Relaxed structures: I41/a SrWO4(112) on I-42d CaGeN2(110)

1 cell of SrWO4(112) on 2 of CaGeN2(110), with [11-1] along [001]; the film is strained by +0.5% and +0.3% in the plane and +0.0% along its normal. The learned potential PET-MAD placed the film on the substrate, for up to three pairs of terminations. DFT then relaxed up to 6 Å on each side of the interface, with the rest of the substrate held and the rest of the film rigid, and the same atoms of each slab alone.

The interface (20 Ca, 20 Ge, 40 N, 48 O, 12 Sr and 12 W atoms), relaxed in r2SCAN+rVV10:
152
Lattice="4.7829 5.2024 0 -5.6585 5.2024 0 0 0 51.2" pbc="T T F"
N -1.211 5.138 6.569
N 4.01 5.138 6.569
Ca -0.342 2.442 6.695
Ca -0.779 7.644 6.695
Ge -2.823 5.354 7.204
Ge 2.398 5.353 7.204
N -3.797 6.898 7.299
N 1.424 6.898 7.299
N -3.385 4.334 8.6
N 1.835 4.334 8.6
Ca -5.529 5.261 8.796
Ca -0.309 5.261 8.796
Ge 2.38 2.594 8.857
Ge 1.943 7.796 8.857
N -1.043 2.167 9.093
N -1.481 7.369 9.093
N 1.563 2.141 10.457
N 1.125 7.343 10.457
Ge -0.22 2.609 10.728
Ge -0.658 7.811 10.728
Ca -2.995 5.225 10.781
Ca 2.226 5.225 10.781
N -0.801 4.347 11.04
N -1.239 9.55 11.04
N -0.593 1.745 12.351
N -1.031 6.947 12.351
Ge 0 0 12.655
Ca -2.829 2.601 12.655
Ca 2.391 2.601 12.655
Ge -0.438 5.202 12.655
N -3.87 4.758 12.959
N 1.351 4.758 12.959
N -1.26 4.758 14.272
N 3.961 4.758 14.272
Ca -0.219 2.601 14.577
Ge -3.048 5.202 14.577
Ge 2.173 5.202 14.577
Ca -0.657 7.803 14.577
N -3.641 6.947 14.881
N 1.58 6.947 14.881
N -3.422 4.346 16.194
N 1.799 4.346 16.194
Ca 0 0 16.498
Ge -2.829 2.601 16.498
Ge 2.391 2.601 16.498
Ca -0.438 5.202 16.498
N -1.041 2.157 16.802
N -1.479 7.359 16.802
N 1.57 2.157 18.116
N 1.132 7.359 18.116
Ge -0.219 2.601 18.42
Ca -3.048 5.202 18.42
Ca 2.173 5.202 18.42
Ge -0.657 7.803 18.42
N -0.812 4.346 18.724
N -1.249 9.549 18.724
N -0.615 1.76 20.039
N -0.975 6.944 20.057
Ca -3.2 7.833 20.249
Ge -0.02 0.032 20.34
Ge -0.424 5.172 20.359
Ca 1.948 7.798 20.354
N -3.89 4.809 20.544
N 1.372 4.721 20.676
N -1.304 4.631 21.923
N 4.006 4.911 22.057
Ge -3.071 5.23 22.135
Ge 2.184 5.131 22.314
Ca -0.644 7.916 22.28
Ca -0.122 2.487 22.353
N -3.386 7.035 22.402
N 1.473 6.818 22.604
N -3.787 4.255 23.512
Ge -2.75 2.83 23.831
N 1.797 4.26 23.968
Ge -3.148 7.766 24.048
Ca -0.441 5.141 24.183
Ca -0.927 10.122 24.547
N -1.429 7.54 24.601
N -1.215 2.796 24.658
O -4.262 6.666 25.089
O 0.432 8.539 26.252
O -0.413 5.739 26.471
W -0.953 7.488 26.61
O -2.811 8.063 26.681
O -0.268 0.507 26.916
W 1.216 1.568 26.928
Sr 1.952 5.054 26.98
Sr -1.936 3.701 27.058
O 0.474 3.092 27.532
O -3.27 5.718 27.787
O 1.912 7.053 28.382
O -1.036 7.746 28.425
O -0.978 4.047 29.427
O 1.961 4.456 29.459
O 0.93 1.734 29.856
Sr -1.195 9.899 30.029
W 0.587 3.484 30.081
Sr -2.233 6.113 30.074
W 1.608 7.342 30.12
O -3.579 3.868 30.304
O 0.225 6.426 30.769
O -1.696 1.61 30.965
O -2.395 8.155 31.496
O 0.437 3.728 31.844
O -5.043 5.03 32.437
O -2.238 5.51 32.59
O 1.544 8.001 33.057
Sr -0.761 1.921 33.272
W -3.565 4.537 33.295
Sr 0.218 5.833 33.278
W -2.634 8.418 33.255
O 2.694 4.952 33.5
O 1.697 2.243 33.955
O -1.162 7.923 34.119
O -0.973 4.024 34.706
O -3.799 4.799 35.054
O 1.162 6.101 35.648
O -0.816 1.378 35.801
O 2.966 3.869 36.267
W -1.212 4.286 36.465
W 2.64 5.608 36.505
Sr -4.018 6.904 36.488
Sr -0.214 8.194 36.482
O -1.542 6.023 36.71
O -2.54 3.313 37.166
O 0.261 3.791 37.33
O -5.209 5.095 37.916
O 2.406 5.87 38.264
O -3.074 7.172 38.858
O -0.26 7.65 39.018
O -1.231 4.954 39.526
Sr -2.561 2.736 39.705
Sr 1.209 4.08 39.725
W -5.404 5.349 39.671
W -1.593 6.69 39.725
O -0.091 1.873 39.924
O 3.669 4.45 40.382
O -3.914 4.807 40.489
O 0.956 6.219 41.148
O -1.905 6.996 41.459
O -1.666 2.989 42.099
O 1.276 3.391 42.212
O 0.33 0.734 42.767
Sr 3.628 3.982 42.848
Sr -2.951 4.976 42.785
W -0.119 2.487 42.91
W 0.727 6.461 42.923
O 0.344 8.198 43.277
O -0.655 5.528 43.507
O 2.194 5.874 43.716
O -0.172 2.828 44.59

The strained slab of I41/a SrWO4(112) alone (48 O, 12 Sr and 12 W atoms), relaxed in r2SCAN+rVV10:
72
Lattice="4.7829 5.2024 0 -5.6585 5.2024 0 0 0 33.6" pbc="T T F"
O -4.596 6.001 7.104
O -2.177 8.133 7.976
O 0.662 8.503 8.188
O -0.334 5.824 8.418
W 1.014 1.127 8.786
Sr 2.049 4.836 8.839
W -0.71 7.561 8.777
O 0.573 2.882 8.938
Sr -1.815 3.839 8.892
O 4.396 5.426 9.474
O -3.096 5.819 9.593
O 1.911 7.026 10.224
O -0.938 7.805 10.549
O -0.86 4.001 11.187
O 1.999 4.375 11.301
O 0.984 1.738 11.745
W 0.632 3.465 12.009
Sr -2.205 6.08 11.98
W 1.616 7.326 11.963
Sr -1.195 9.939 11.964
O -3.53 3.859 12.177
O 0.281 6.362 12.663
O -1.675 1.643 12.818
O -2.405 8.153 13.416
O 0.426 3.725 13.764
O -5.054 5.027 14.357
O -2.249 5.507 14.511
O 1.533 7.998 14.977
Sr -0.772 1.918 15.192
W -3.575 4.535 15.215
Sr 0.207 5.83 15.198
W -2.645 8.415 15.175
O 2.683 4.95 15.42
O 1.686 2.24 15.876
O -1.172 7.92 16.04
O -0.983 4.021 16.626
O -3.81 4.796 16.974
O 1.152 6.098 17.568
O -0.827 1.375 17.721
O 2.955 3.866 18.187
W -1.223 4.283 18.385
W 2.63 5.605 18.425
Sr -4.029 6.901 18.409
Sr -0.225 8.191 18.402
O -1.553 6.02 18.63
O -2.55 3.311 19.086
O 0.25 3.788 19.25
O -5.22 5.092 19.837
O 2.395 5.867 20.185
O -3.085 7.169 20.778
O -0.271 7.647 20.939
O -1.242 4.951 21.447
Sr -2.572 2.733 21.625
Sr 1.199 4.078 21.645
W -5.415 5.346 21.591
W -1.604 6.688 21.645
O -0.101 1.871 21.844
O 3.658 4.447 22.302
O -3.925 4.804 22.409
O 0.945 6.216 23.068
O -1.916 6.993 23.379
O -1.676 2.986 24.019
O 1.265 3.388 24.132
O 0.319 0.732 24.687
Sr -2.962 4.973 24.705
W -0.13 2.485 24.83
Sr 3.617 3.979 24.768
W 0.717 6.458 24.843
O 0.333 8.195 25.197
O -0.665 5.525 25.427
O 2.183 5.871 25.636
O -0.183 2.826 26.51
